Relaxed surfaces of BaPd5 (P6/mmm)

Miller indices refer to the conventional cell with roughly a = 5.5 Å, c = 4.3 Å. A slab's termination, or an adsorbate's site, needn't be the most stable one. Unless it was free, the lattice is the bulk crystal's, which may come from another functional.

A (10-11) slab (10 Ba and 50 Pd atoms), relaxed in r2SCAN with the first 32 atoms held:
60
Lattice="7.0512 0 0 2.6882 10.1991 0 0 0 31.9293" pbc="T T F"
Pd 0.507 0.217 12.201
Pd 5.376 5.316 12.201
Pd 1.851 2.3 13.276
Ba 5.376 2.3 13.276
Pd 7.811 4.85 13.276
Ba 3.195 7.399 13.276
Pd 6.72 7.399 13.276
Pd 5.63 9.949 13.276
Pd 3.195 4.383 14.352
Pd 8.065 9.483 14.352
Pd 0.76 0.325 14.889
Pd 5.63 5.425 14.889
Pd 3.195 1.367 15.427
Pd 8.065 6.466 15.427
Pd 5.63 0.9 16.502
Ba 1.013 3.45 16.502
Pd 4.539 3.45 16.502
Pd 3.448 6 16.502
Pd 2.358 8.549 16.502
Ba 5.883 8.549 16.502
Pd 1.013 0.434 17.578
Pd 5.883 5.533 17.578
Pd 3.448 1.475 18.115
Pd 8.318 6.575 18.115
Pd 5.883 2.517 18.653
Pd 3.702 7.616 18.653
Pd 1.267 2.05 19.728
Ba 3.702 4.6 19.728
Pd 7.227 4.6 19.728
Pd 6.136 7.15 19.728
Pd 5.046 9.699 19.728
Ba 8.571 9.699 19.728
Pd 2.524 7.129 8.146
Pd 7.172 3.077 8.541
Pd 5.022 8.174 8.529
Pd 7.535 9.048 9.041
Pd 2.497 4.277 9.073
Ba 2.689 1.149 9.752
Ba 7.367 6.16 9.961
Pd 6.126 1.11 10.05
Pd 5.024 3.636 10.078
Pd 3.981 6.233 10.147
Pd 2.916 8.811 10.123
Pd 7.554 3.155 11.13
Pd 5.375 8.388 11.123
Pd 2.911 4.25 11.696
Pd 7.796 9.374 11.685
Pd 3.67 1.581 20.811
Pd 8.5 6.653 20.87
Pd 3.946 7.722 21.242
Pd 6.18 2.643 21.364
Pd 1.625 3.723 21.819
Pd 6.375 8.716 21.988
Pd 5.097 0.641 22.829
Pd 4.025 3.241 22.87
Pd 2.991 5.764 22.895
Pd 8.894 8.362 22.887
Ba 1.412 0.739 22.98
Ba 6.401 5.605 23.042
Pd 4.382 7.922 23.785

A (11-21) slab (5 Ba and 25 Pd atoms), relaxed in r2SCAN with the first 12 atoms held:
30
Lattice="7.0512 0 0 0.5067 7.033 0 0 0 26.3257" pbc="T T F"
Pd 0.253 0.236 11.409
Pd 2.688 0.314 12.578
Pd 5.123 1.486 12.578
Pd 0.507 2.659 12.578
Pd 1.851 5.003 12.578
Ba 5.376 5.003 12.578
Pd 2.942 2.737 13.748
Ba 0.507 0.472 14.917
Pd 4.032 0.472 14.917
Pd 5.376 2.816 14.917
Pd 0.76 3.988 14.917
Pd 3.195 5.16 14.917
Ba 0.013 0.012 7.827
Pd 7.236 3.449 7.961
Pd 3.96 6.969 7.961
Pd 4.711 2.312 8.05
Pd 2.644 4.532 8.05
Pd 5.118 4.763 9.079
Pd 4.907 0.17 10.192
Pd 0.522 4.883 10.192
Ba 2.677 2.491 10.301
Pd 6.212 2.512 10.273
Pd 2.952 6.016 10.273
Pd 5.609 5.219 16.132
Pd 5.482 0.624 17.178
Pd 6.804 2.991 17.198
Pd 1.017 5.423 17.178
Pd 3.473 6.571 17.198
Ba 3.245 3.02 17.447
Pd 0.871 0.811 18.205

A (20-21) slab (5 Ba and 25 Pd atoms), relaxed in r2SCAN with the first 11 atoms held:
30
Lattice="5.5465 0 0 2.7733 9.9445 0 0 0 25.6138" pbc="T T F"
Ba 2.773 1.492 11.405
Pd 5.547 6.078 12.106
Pd 5.547 3.398 12.456
Pd 4.16 8.37 12.456
Pd 6.933 8.37 12.456
Pd 5.547 0.719 12.807
Ba 2.773 5.304 13.508
Pd 5.547 9.89 14.209
Pd 1.387 2.238 14.559
Pd 4.16 2.238 14.559
Pd 5.547 7.21 14.559
Pd 2.773 8.249 8.131
Pd 1.419 0.592 8.362
Pd 4.128 0.592 8.362
Pd 2.773 5.579 8.363
Pd 2.773 2.879 8.767
Ba 5.547 7.472 9.122
Pd 5.547 2.42 9.647
Pd 1.39 4.535 10.42
Pd 4.157 4.535 10.42
Pd 2.773 9.558 10.436
Pd 2.773 6.855 10.697
Pd 5.547 4.529 14.936
Ba 2.773 9.041 15.639
Pd 2.773 3.844 16.252
Pd 2.773 1.144 16.644
Pd 4.141 6.103 16.642
Pd 6.952 6.103 16.642
Pd 5.547 8.432 16.885
Ba 5.547 3.095 17.591

A (30-31) slab (7 Ba and 35 Pd atoms), relaxed in r2SCAN with the first 18 atoms held:
42
Lattice="5.5465 0 0 2.7733 13.9165 0 0 0 25.5679" pbc="T T F"
Pd 2.773 10.215 10.905
Pd 5.547 2.981 11.657
Pd 1.387 5.3 11.657
Pd 4.16 5.3 11.657
Pd 2.773 7.62 11.657
Ba 5.547 12.258 11.657
Pd 5.547 0.385 12.408
Ba 2.773 2.428 13.16
Pd 5.547 7.067 13.16
Pd 4.16 9.386 13.16
Pd 6.933 9.386 13.16
Pd 2.773 11.706 13.16
Pd 5.547 4.471 13.911
Pd 5.547 1.876 14.662
Ba 2.773 6.514 14.662
Pd 5.547 11.153 14.662
Pd 4.16 13.473 14.662
Pd 6.933 13.473 14.662
Pd 2.773 1.901 8.067
Ba 5.547 3.798 8.629
Pd 4.194 10.9 8.708
Pd 6.9 10.9 8.708
Pd 2.773 8.603 8.816
Pd 5.547 13.207 8.831
Pd 2.773 6.054 9.441
Pd 2.773 12.881 9.736
Ba 5.547 8.192 10.115
Pd 1.385 1.166 10.233
Pd 4.162 1.166 10.233
Pd 2.773 3.5 10.177
Pd 5.547 8.499 15.347
Pd 2.773 1.377 16.093
Pd 1.395 3.64 16.147
Pd 4.151 3.64 16.147
Ba 2.773 10.546 16.18
Pd 5.547 5.844 16.574
Pd 5.547 12.725 16.887
Pd 2.773 5.545 17.424
Pd 5.547 10.146 17.442
Ba 5.547 0.906 17.566
Pd 4.131 7.857 17.57
Pd 6.962 7.857 17.57
